Relaxed structures: InAs0.625P0.375/In0.8125Al0.1875As on InAs0.625P0.375(001)

Each layer is strained to the substrate's lattice, and an alloy is one quasirandom cell.

A superlattice of the two layers (Al5As41In43P7), relaxed in r2SCAN:
96
Lattice="8.5008 0 0 0 8.5008 0 0 0 36.0135" pbc="T T T"
In 4.272 4.278 0.708
In 8.478 4.288 0.715
In 4.272 8.474 0.723
In 8.479 8.459 0.692
As 2.129 4.284 2.219
As 2.12 8.467 2.231
As 6.371 4.264 2.268
As 6.381 8.484 2.279
In 2.124 2.133 3.731
In 6.378 2.132 3.784
In 2.161 6.366 3.813
In 6.34 6.366 3.83
As 0.014 2.149 5.302
As 4.237 2.144 5.297
As 0.005 6.355 5.317
P 4.246 6.354 5.298
In 4.246 8.452 6.75
In 0.005 0.004 6.805
In 4.247 4.297 6.83
In 0.004 4.25 6.886
P 2.141 4.267 8.308
P 6.361 4.266 8.303
As 2.143 8.487 8.31
As 6.359 8.488 8.303
In 2.17 2.169 9.769
In 6.331 2.169 9.768
In 2.126 6.335 9.817
In 6.376 6.335 9.816
P 4.25 2.139 11.249
As 0.001 2.128 11.263
P 0.002 6.368 11.262
P 4.249 6.361 11.252
In 4.246 0.001 12.671
In 4.246 4.248 12.7
In 0.005 4.295 12.751
In 0.005 8.45 12.76
As 6.359 4.261 14.242
As 2.143 4.251 14.263
As 2.164 8.493 14.274
As 6.338 8.484 14.254
In 2.15 2.132 15.81
In 6.352 2.132 15.762
In 2.202 6.361 15.813
In 6.301 6.361 15.802
As 8.497 6.392 17.239
As 8.478 2.107 17.293
P 4.257 6.276 17.347
As 4.277 2.225 17.377
Al 4.272 4.318 18.729
In 4.273 8.444 18.747
In 8.473 4.275 18.767
In 8.469 8.475 18.824
As 2.234 4.266 20.123
As 6.261 4.366 20.226
As 2.151 8.496 20.268
As 6.338 8.393 20.369
In 2.179 2.175 21.713
In 6.326 2.17 21.716
In 2.163 6.334 21.738
Al 6.335 6.336 21.741
As 8.401 6.36 23.109
As 0.003 2.134 23.175
As 4.35 6.27 23.234
As 4.251 2.228 23.317
Al 4.267 4.267 24.695
In 8.486 4.264 24.688
In 4.265 8.48 24.696
In 8.483 8.482 24.686
As 6.273 4.249 26.122
As 2.228 4.262 26.096
As 6.366 0.002 26.245
As 2.132 8.495 26.218
In 2.17 2.169 27.715
In 6.337 2.169 27.72
In 2.169 6.337 27.707
In 6.333 6.334 27.712
As 8.495 2.147 29.203
As 0.001 6.351 29.173
As 4.264 2.232 29.337
As 4.25 6.27 29.312
In 8.48 4.266 30.746
In 4.269 8.488 30.743
In 8.476 8.483 30.697
Al 4.268 4.266 30.754
As 2.223 4.249 32.138
As 2.11 0.005 32.21
As 6.276 4.348 32.225
As 6.386 8.404 32.297
In 2.135 2.146 33.71
In 6.366 2.142 33.703
In 2.142 6.358 33.7
Al 6.359 6.36 33.69
As 4.357 6.381 35.14
As 8.396 6.356 35.104
As 4.253 2.121 35.243
As 8.499 2.139 35.23
